Relaxed structures from a DFT study of the reaction Si-H* + SiHCl3 → Si-SiHCl2* + HCl (ligand exchange on a hydrogen-ended surface) on Si(100)-(2×1), with one H on each dimer atom

They can include metastable forms and reference structures, such as a clean host or a free molecule. Learned potentials proposed many of the starting structures, and made any amorphous part.

A slab (Cl3H25Si57), relaxed in r2SCAN+rVV10 with the first 32 atoms held:
85
Lattice="10.8715 0 0 0 10.8715 0 0 0 27.5" pbc="T T F"
H 0.806 0.806 6.005
H 6.239 0.804 6
H 1.912 1.912 6.005
H 7.35 1.914 6
H 3.524 3.524 6.005
H 8.957 3.522 6
H 4.63 4.63 6.005
H 10.068 4.632 6
H 0.804 6.239 6
H 6.242 6.242 6.005
H 7.348 7.348 6.005
H 1.914 7.35 6
H 3.522 8.957 6
H 8.959 8.959 6.005
H 4.632 10.068 6
H 10.066 10.066 6.005
Si 0 0 6.928
Si 5.436 0 6.928
Si 2.718 2.718 6.928
Si 8.154 2.718 6.928
Si 0 5.436 6.928
Si 5.436 5.436 6.928
Si 2.718 8.154 6.928
Si 8.154 8.154 6.928
Si 4.077 1.359 8.287
Si 9.513 1.359 8.287
Si 1.359 4.077 8.287
Si 6.795 4.077 8.287
Si 4.077 6.795 8.287
Si 9.513 6.795 8.287
Si 1.359 9.513 8.287
Si 6.795 9.513 8.287
Si 8.131 0.022 9.645
Si 5.46 2.694 9.643
Si 10.848 2.742 9.643
Si 8.176 5.413 9.642
Si 2.695 5.458 9.643
Si 0.023 8.129 9.644
Si 5.413 8.178 9.642
Si 2.741 10.849 9.643
Si 1.359 1.358 10.916
Si 4.077 4.076 10.919
Si 6.795 6.796 10.915
Si 9.511 9.512 10.919
Si 6.795 1.359 11.087
Si 9.509 4.073 11.081
Si 1.358 6.795 11.083
Si 4.081 9.516 11.083
Si 0.001 0.001 12.232
Si 2.717 2.717 12.234
Si 5.438 5.437 12.231
Si 8.152 8.152 12.235
Si 5.438 0.001 12.49
Si 8.153 2.717 12.49
Si 10.867 5.432 12.48
Si 2.721 8.156 12.477
Si 9.593 1.28 13.728
Si 4 1.435 13.73
Si 1.428 3.999 13.723
Si 6.718 4.158 13.727
Si 4.155 6.725 13.718
Si 9.434 6.864 13.723
Si 6.873 9.434 13.734
Si 1.288 9.589 13.719
Si 2.211 0.503 14.95
Si 4.912 3.245 14.933
Si 3.213 4.944 14.933
Si 10.378 8.648 14.934
Si 8.68 10.349 14.935
Si 0.509 2.208 14.951
Si 7.645 5.944 14.952
Si 5.939 7.646 14.95
H 2.588 0.114 16.34
H 0.126 2.583 16.345
H 5.268 2.909 16.34
H 2.844 5.316 16.331
H 8.02 5.562 16.346
H 5.549 8.024 16.34
H 10.751 8.283 16.333
H 8.342 10.706 16.341
H 5.763 0.335 16.555
Si 6.029 0.598 17.976
Cl 7.46 2.029 18.175
Cl 4.322 1.237 18.87
Cl 6.664 9.763 18.876

A slab (Cl3H25Si57), relaxed in r2SCAN+rVV10 with the first 32 atoms held:
85
Lattice="10.8715 0 0 0 10.8715 0 0 0 27.5" pbc="T T F"
H 0.806 0.806 6.005
H 6.239 0.804 6
H 1.912 1.912 6.005
H 7.35 1.914 6
H 3.524 3.524 6.005
H 8.957 3.522 6
H 4.63 4.63 6.005
H 10.068 4.632 6
H 0.804 6.239 6
H 6.242 6.242 6.005
H 7.348 7.348 6.005
H 1.914 7.35 6
H 3.522 8.957 6
H 8.959 8.959 6.005
H 4.632 10.068 6
H 10.066 10.066 6.005
Si 0 0 6.928
Si 5.436 0 6.928
Si 2.718 2.718 6.928
Si 8.154 2.718 6.928
Si 0 5.436 6.928
Si 5.436 5.436 6.928
Si 2.718 8.154 6.928
Si 8.154 8.154 6.928
Si 4.077 1.359 8.287
Si 9.513 1.359 8.287
Si 1.359 4.077 8.287
Si 6.795 4.077 8.287
Si 4.077 6.795 8.287
Si 9.513 6.795 8.287
Si 1.359 9.513 8.287
Si 6.795 9.513 8.287
Si 8.13 0.024 9.644
Si 5.459 2.694 9.644
Si 10.847 2.741 9.643
Si 8.176 5.412 9.642
Si 2.695 5.458 9.644
Si 0.022 8.131 9.644
Si 5.413 8.178 9.643
Si 2.742 10.849 9.642
Si 1.359 1.359 10.916
Si 4.078 4.076 10.919
Si 6.795 6.795 10.916
Si 9.511 9.514 10.919
Si 6.795 1.359 11.088
Si 9.508 4.073 11.082
Si 1.359 6.795 11.082
Si 4.081 9.518 11.082
Si 0 0.003 12.232
Si 2.718 2.716 12.233
Si 5.438 5.435 12.233
Si 8.151 8.154 12.233
Si 5.437 0.003 12.493
Si 8.151 2.716 12.493
Si 10.867 5.432 12.476
Si 2.722 8.158 12.476
Si 9.591 1.281 13.732
Si 3.999 1.438 13.734
Si 1.428 4 13.717
Si 6.716 4.154 13.734
Si 4.154 6.726 13.716
Si 9.435 6.865 13.717
Si 6.872 9.435 13.733
Si 1.289 9.59 13.717
Si 2.208 0.506 14.945
Si 0.509 2.212 14.946
Si 4.905 3.248 14.939
Si 3.208 4.946 14.928
Si 7.648 5.946 14.945
Si 5.941 7.644 14.946
Si 10.38 8.645 14.93
Si 8.682 10.344 14.936
H 2.575 0.121 16.341
H 0.143 2.594 16.342
H 5.242 2.91 16.348
H 2.832 5.322 16.323
H 8.031 5.579 16.341
H 5.558 8.009 16.342
H 10.755 8.271 16.326
H 8.345 10.683 16.344
Cl 5.609 0.182 17.578
Cl 7.966 2.555 17.574
Si 6.963 1.196 18.705
Cl 8.286 10.756 19.512
H 6.256 1.9 19.78

A slab (Cl3H25Si57), relaxed in r2SCAN+rVV10 with the first 32 atoms held:
85
Lattice="10.8715 0 0 0 10.8715 0 0 0 27.5" pbc="T T F"
H 0.806 0.806 6.005
H 6.239 0.804 6
H 1.912 1.912 6.005
H 7.35 1.914 6
H 3.524 3.524 6.005
H 8.957 3.522 6
H 4.63 4.63 6.005
H 10.068 4.632 6
H 0.804 6.239 6
H 6.242 6.242 6.005
H 7.348 7.348 6.005
H 1.914 7.35 6
H 3.522 8.957 6
H 8.959 8.959 6.005
H 4.632 10.068 6
H 10.066 10.066 6.005
Si 0 0 6.928
Si 5.436 0 6.928
Si 2.718 2.718 6.928
Si 8.154 2.718 6.928
Si 0 5.436 6.928
Si 5.436 5.436 6.928
Si 2.718 8.154 6.928
Si 8.154 8.154 6.928
Si 4.077 1.359 8.287
Si 9.513 1.359 8.287
Si 1.359 4.077 8.287
Si 6.795 4.077 8.287
Si 4.077 6.795 8.287
Si 9.513 6.795 8.287
Si 1.359 9.513 8.287
Si 6.795 9.513 8.287
Si 8.131 0.024 9.644
Si 5.462 2.694 9.642
Si 10.848 2.741 9.644
Si 8.177 5.409 9.642
Si 2.695 5.459 9.643
Si 0.023 8.134 9.643
Si 5.412 8.176 9.643
Si 2.738 10.848 9.644
Si 1.355 1.357 10.92
Si 4.082 4.078 10.913
Si 6.794 6.79 10.914
Si 9.514 9.516 10.92
Si 6.798 1.361 11.086
Si 9.51 4.074 11.086
Si 1.359 6.798 11.082
Si 4.074 9.513 11.082
Si 10.865 0.007 12.247
Si 2.726 2.715 12.222
Si 5.437 5.434 12.236
Si 8.156 8.147 12.223
Si 5.434 0.001 12.479
Si 8.153 2.719 12.496
Si 10.87 5.437 12.478
Si 2.716 8.156 12.486
Si 4.002 1.437 13.724
Si 1.445 4.005 13.701
Si 6.717 4.155 13.735
Si 4.152 6.719 13.725
Si 9.435 6.868 13.722
Si 6.867 9.428 13.705
Si 1.281 9.591 13.73
Si 9.583 1.288 13.753
Si 2.214 0.51 14.945
Si 0.527 2.225 14.931
Si 4.923 3.227 14.948
Si 3.22 4.929 14.94
Si 7.646 5.949 14.948
Si 5.942 7.65 14.94
Si 10.362 8.655 14.944
Si 8.648 10.345 14.936
H 2.587 0.141 16.344
H 0.207 2.663 16.32
H 5.287 2.847 16.345
H 2.828 5.302 16.331
H 8.025 5.588 16.345
H 5.568 8.039 16.332
H 10.733 8.279 16.341
H 8.218 10.667 16.327
H 10.321 0.582 17.54
Cl 8.275 2.632 17.523
Si 9.588 1.418 18.497
Cl 0.035 2.56 19.533
Cl 8.558 0.217 19.77

A slab (Cl3H25Si57), relaxed in r2SCAN+rVV10 with the first 32 atoms held:
85
Lattice="10.8715 0 0 0 10.8715 0 0 0 27.5" pbc="T T F"
H 0.806 0.806 6.006
H 6.239 0.804 6
H 1.912 1.912 6.006
H 7.35 1.914 6
H 3.524 3.524 6.006
H 8.957 3.522 6
H 4.63 4.63 6.006
H 10.068 4.632 6
H 0.804 6.239 6
H 6.242 6.242 6.006
H 7.348 7.348 6.006
H 1.914 7.35 6
H 3.522 8.957 6
H 8.959 8.959 6.006
H 4.632 10.068 6
H 10.066 10.066 6.006
Si 0 0 6.928
Si 5.436 0 6.928
Si 2.718 2.718 6.928
Si 8.154 2.718 6.928
Si 0 5.436 6.928
Si 5.436 5.436 6.928
Si 2.718 8.154 6.928
Si 8.154 8.154 6.928
Si 4.077 1.359 8.287
Si 9.513 1.359 8.287
Si 1.359 4.077 8.287
Si 6.795 4.077 8.287
Si 4.077 6.795 8.287
Si 9.513 6.795 8.287
Si 1.359 9.513 8.287
Si 6.795 9.513 8.287
Si 8.13 0.024 9.645
Si 5.459 2.694 9.645
Si 10.848 2.741 9.643
Si 8.177 5.413 9.643
Si 2.695 5.458 9.644
Si 0.023 8.131 9.644
Si 5.413 8.178 9.643
Si 2.742 10.849 9.643
Si 1.36 1.36 10.916
Si 4.077 4.076 10.918
Si 6.795 6.796 10.916
Si 9.512 9.513 10.919
Si 6.795 1.359 11.087
Si 9.51 4.074 11.083
Si 1.358 6.794 11.084
Si 4.08 9.516 11.083
Si 0.001 0.001 12.23
Si 2.717 2.717 12.235
Si 5.437 5.437 12.23
Si 8.152 8.153 12.234
Si 5.438 0.002 12.491
Si 8.153 2.718 12.489
Si 10.868 5.432 12.481
Si 2.721 8.156 12.477
Si 9.593 1.282 13.727
Si 3.999 1.437 13.732
Si 1.43 3.998 13.723
Si 6.718 4.157 13.727
Si 4.154 6.723 13.717
Si 9.434 6.866 13.723
Si 6.872 9.435 13.732
Si 1.287 9.59 13.717
Si 2.209 0.503 14.947
Si 4.913 3.245 14.934
Si 3.213 4.943 14.934
Si 7.645 5.944 14.95
Si 5.939 7.645 14.947
Si 10.378 8.649 14.934
Si 8.681 10.349 14.933
Si 0.508 2.209 14.95
H 2.584 0.112 16.337
H 0.129 2.587 16.344
H 5.273 2.907 16.34
H 2.842 5.318 16.33
H 8.023 5.565 16.343
H 5.547 8.02 16.337
H 10.753 8.277 16.33
H 8.343 10.709 16.339
H 5.744 0.308 16.549
Si 5.991 0.551 17.976
Cl 7.417 1.98 18.214
Cl 4.269 1.171 18.858
Cl 6.615 9.7 18.852

A slab (Cl2H24Si57), relaxed in r2SCAN+rVV10 with the first 32 atoms held:
83
Lattice="10.8715 0 0 0 10.8715 0 0 0 27.5" pbc="T T F"
H 0.806 0.806 6.005
H 6.239 0.804 6
H 1.912 1.912 6.005
H 7.35 1.914 6
H 3.524 3.524 6.005
H 8.957 3.522 6
H 4.63 4.63 6.005
H 10.068 4.632 6
H 0.804 6.239 6
H 6.242 6.242 6.005
H 7.348 7.348 6.005
H 1.914 7.35 6
H 3.522 8.957 6
H 8.959 8.959 6.005
H 4.632 10.068 6
H 10.066 10.066 6.005
Si 0 0 6.928
Si 5.436 0 6.928
Si 2.718 2.718 6.928
Si 8.154 2.718 6.928
Si 0 5.436 6.928
Si 5.436 5.436 6.928
Si 2.718 8.154 6.928
Si 8.154 8.154 6.928
Si 4.077 1.359 8.287
Si 9.513 1.359 8.287
Si 1.359 4.077 8.287
Si 6.795 4.077 8.287
Si 4.077 6.795 8.287
Si 9.513 6.795 8.287
Si 1.359 9.513 8.287
Si 6.795 9.513 8.287
Si 8.13 0.024 9.644
Si 5.459 2.696 9.643
Si 10.848 2.742 9.645
Si 8.178 5.409 9.64
Si 2.695 5.459 9.645
Si 0.024 8.131 9.643
Si 5.412 8.177 9.644
Si 2.74 10.849 9.643
Si 1.359 1.359 10.918
Si 4.079 4.077 10.918
Si 6.793 6.786 10.911
Si 9.514 9.514 10.917
Si 6.796 1.362 11.084
Si 9.513 4.079 11.086
Si 1.358 6.796 11.086
Si 4.072 9.513 11.084
Si 10.869 0.004 12.237
Si 2.722 2.716 12.232
Si 5.436 5.435 12.237
Si 8.159 8.139 12.218
Si 5.432 0.003 12.479
Si 8.15 2.725 12.488
Si 0.001 5.438 12.488
Si 2.714 8.156 12.49
Si 9.593 1.299 13.727
Si 4.003 1.436 13.729
Si 1.44 4 13.72
Si 6.717 4.157 13.736
Si 4.154 6.721 13.728
Si 9.432 6.872 13.731
Si 6.87 9.423 13.689
Si 1.277 9.595 13.732
Si 2.214 0.509 14.949
Si 3.224 4.931 14.945
Si 5.946 7.652 14.943
Si 8.652 10.366 14.912
Si 0.517 2.217 14.952
Si 4.926 3.227 14.952
Si 7.645 5.946 14.956
Si 10.359 8.664 14.954
H 2.593 0.13 16.342
H 0.164 2.61 16.345
H 5.295 2.851 16.348
H 2.84 5.308 16.337
H 5.57 8.049 16.332
H 8.024 5.573 16.35
H 10.724 8.297 16.353
H 6.213 0.116 16.869
Si 7.691 0.067 16.961
Cl 8.279 1.935 17.596
Cl 8.148 9.547 18.402

A slab (Cl2H24Si57), relaxed in r2SCAN+rVV10 with the first 32 atoms held:
83
Lattice="10.8715 0 0 0 10.8715 0 0 0 27.5" pbc="T T F"
H 0.806 0.806 6.005
H 6.239 0.804 6
H 1.912 1.912 6.005
H 7.35 1.914 6
H 3.524 3.524 6.005
H 8.957 3.522 6
H 4.63 4.63 6.005
H 10.068 4.632 6
H 0.804 6.239 6
H 6.242 6.242 6.005
H 7.348 7.348 6.005
H 1.914 7.35 6
H 3.522 8.957 6
H 8.959 8.959 6.005
H 4.632 10.068 6
H 10.066 10.066 6.005
Si 0 0 6.928
Si 5.436 0 6.928
Si 2.718 2.718 6.928
Si 8.154 2.718 6.928
Si 0 5.436 6.928
Si 5.436 5.436 6.928
Si 2.718 8.154 6.928
Si 8.154 8.154 6.928
Si 4.077 1.359 8.287
Si 9.513 1.359 8.287
Si 1.359 4.077 8.287
Si 6.795 4.077 8.287
Si 4.077 6.795 8.287
Si 9.513 6.795 8.287
Si 1.359 9.513 8.287
Si 6.795 9.513 8.287
Si 8.13 0.023 9.646
Si 5.462 2.692 9.641
Si 10.848 2.74 9.643
Si 8.177 5.412 9.643
Si 2.694 5.46 9.643
Si 0.02 8.134 9.644
Si 5.413 8.177 9.643
Si 2.743 10.847 9.642
Si 1.362 1.358 10.914
Si 4.08 4.074 10.91
Si 6.795 6.796 10.917
Si 9.51 9.515 10.925
Si 6.795 1.358 11.088
Si 9.511 4.074 11.083
Si 1.356 6.799 11.082
Si 4.079 9.513 11.085
Si 0.007 0.001 12.235
Si 2.722 2.718 12.225
Si 5.438 5.43 12.225
Si 8.147 8.156 12.241
Si 5.433 0.003 12.492
Si 8.152 2.718 12.489
Si 10.868 5.437 12.479
Si 2.717 8.157 12.482
Si 9.6 1.289 13.726
Si 3.994 1.439 13.729
Si 1.439 4.003 13.707
Si 6.716 4.155 13.728
Si 4.152 6.712 13.707
Si 9.428 6.865 13.725
Si 6.857 9.431 13.742
Si 1.29 9.595 13.732
Si 0.514 2.231 14.944
Si 4.923 3.229 14.944
Si 3.22 4.933 14.934
Si 5.923 7.634 14.949
Si 10.376 8.644 14.938
Si 8.678 10.351 14.93
Si 2.207 0.517 14.959
Si 7.64 5.943 14.953
H 0.142 2.664 16.32
H 5.296 2.854 16.34
H 2.837 5.317 16.325
H 8.02 5.562 16.345
H 5.491 7.986 16.329
H 10.737 8.274 16.337
H 2.593 0.141 16.351
Si 8.323 0.055 17.161
H 7.559 1.302 17.389
Cl 10.165 0.309 18.049
Cl 7.344 9.427 18.167

A slab (Cl2H24Si57), relaxed in r2SCAN+rVV10 with the first 32 atoms held:
83
Lattice="10.8715 0 0 0 10.8715 0 0 0 27.5" pbc="T T F"
H 0.806 0.806 6.006
H 6.239 0.804 6
H 1.912 1.912 6.006
H 7.35 1.914 6
H 3.524 3.524 6.006
H 8.957 3.522 6
H 4.63 4.63 6.006
H 10.068 4.632 6
H 0.804 6.239 6
H 6.242 6.242 6.006
H 7.348 7.348 6.006
H 1.914 7.35 6
H 3.522 8.957 6
H 8.959 8.959 6.006
H 4.632 10.068 6
H 10.066 10.066 6.006
Si 0 0 6.928
Si 5.436 0 6.928
Si 2.718 2.718 6.928
Si 8.154 2.718 6.928
Si 0 5.436 6.928
Si 5.436 5.436 6.928
Si 2.718 8.154 6.928
Si 8.154 8.154 6.928
Si 4.077 1.359 8.287
Si 9.513 1.359 8.287
Si 1.359 4.077 8.287
Si 6.795 4.077 8.287
Si 4.077 6.795 8.287
Si 9.513 6.795 8.287
Si 1.359 9.513 8.287
Si 6.795 9.513 8.287
Si 8.131 0.023 9.644
Si 5.461 2.692 9.642
Si 10.848 2.742 9.646
Si 8.177 5.413 9.642
Si 2.696 5.458 9.644
Si 0.023 8.132 9.644
Si 5.412 8.178 9.646
Si 2.741 10.849 9.642
Si 1.362 1.36 10.917
Si 4.08 4.074 10.914
Si 6.794 6.792 10.917
Si 9.512 9.513 10.919
Si 6.796 1.358 11.086
Si 9.509 4.079 11.086
Si 1.358 6.796 11.082
Si 4.075 9.517 11.086
Si 0.002 0.002 12.232
Si 2.725 2.715 12.23
Si 5.439 5.429 12.23
Si 8.152 8.153 12.232
Si 5.434 0.004 12.489
Si 8.15 2.721 12.489
Si 10.869 5.44 12.483
Si 2.714 8.156 12.484
Si 9.599 1.295 13.721
Si 4.005 1.441 13.734
Si 1.437 4.002 13.711
Si 6.713 4.149 13.734
Si 4.152 6.717 13.711
Si 9.432 6.874 13.729
Si 6.859 9.427 13.721
Si 1.281 9.594 13.729
Si 2.218 0.507 14.945
Si 0.525 2.214 14.941
Si 3.215 4.939 14.932
Si 7.646 5.936 14.945
Si 5.939 7.63 14.941
Si 8.651 10.375 14.924
Si 4.914 3.24 14.954
Si 10.359 8.667 14.953
H 2.584 0.129 16.342
H 0.187 2.604 16.338
H 2.831 5.323 16.322
H 8.024 5.571 16.342
H 5.55 7.968 16.338
H 5.261 2.893 16.358
H 10.725 8.3 16.353
Si 7.897 0.26 17.014
Cl 8.2 2.295 17.17
Cl 5.864 10.823 17.177
H 8.517 10.518 18.208

A slab (Cl2H24Si57), relaxed in r2SCAN+rVV10 with the first 32 atoms held:
83
Lattice="10.8715 0 0 0 10.8715 0 0 0 27.5" pbc="T T F"
H 0.806 0.806 6.005
H 6.239 0.804 6
H 1.912 1.912 6.005
H 7.35 1.914 6
H 3.524 3.524 6.005
H 8.957 3.522 6
H 4.63 4.63 6.005
H 10.068 4.632 6
H 0.804 6.239 6
H 6.242 6.242 6.005
H 7.348 7.348 6.005
H 1.914 7.35 6
H 3.522 8.957 6
H 8.959 8.959 6.005
H 4.632 10.068 6
H 10.066 10.066 6.005
Si 0 0 6.928
Si 5.436 0 6.928
Si 2.718 2.718 6.928
Si 8.154 2.718 6.928
Si 0 5.436 6.928
Si 5.436 5.436 6.928
Si 2.718 8.154 6.928
Si 8.154 8.154 6.928
Si 4.077 1.359 8.287
Si 9.513 1.359 8.287
Si 1.359 4.077 8.287
Si 6.795 4.077 8.287
Si 4.077 6.795 8.287
Si 9.513 6.795 8.287
Si 1.359 9.513 8.287
Si 6.795 9.513 8.287
Si 8.13 0.024 9.645
Si 5.46 2.695 9.644
Si 10.846 2.741 9.642
Si 8.175 5.413 9.644
Si 2.696 5.459 9.644
Si 0.022 8.131 9.644
Si 5.413 8.176 9.643
Si 2.744 10.848 9.641
Si 1.362 1.359 10.909
Si 4.08 4.078 10.918
Si 6.792 6.794 10.92
Si 9.512 9.514 10.921
Si 6.796 1.36 11.088
Si 9.505 4.071 11.083
Si 1.358 6.796 11.082
Si 4.081 9.515 11.083
Si 0.01 0 12.228
Si 2.716 2.719 12.225
Si 5.44 5.431 12.24
Si 8.149 8.157 12.236
Si 5.434 0.007 12.491
Si 8.149 2.716 12.498
Si 10.864 5.431 12.473
Si 2.722 8.157 12.479
Si 9.606 1.284 13.72
Si 3.99 1.44 13.725
Si 1.427 3.999 13.709
Si 6.709 4.146 13.748
Si 4.153 6.722 13.719
Si 9.428 6.859 13.714
Si 6.863 9.435 13.738
Si 1.292 9.592 13.722
Si 4.893 3.239 14.947
Si 3.201 4.943 14.928
Si 10.383 8.631 14.926
Si 8.692 10.344 14.923
Si 2.21 0.509 14.952
Si 0.515 2.218 14.95
Si 7.646 5.939 14.953
Si 5.939 7.64 14.953
H 2.598 0.131 16.343
H 0.146 2.62 16.336
H 2.818 5.321 16.321
H 8.033 5.574 16.348
H 5.556 8.017 16.346
H 10.751 8.247 16.319
H 5.205 2.875 16.356
Si 8.372 0.193 17.121
Cl 7.908 2.202 17.111
H 7.328 10.388 17.92
Cl 10.148 10.849 18.141
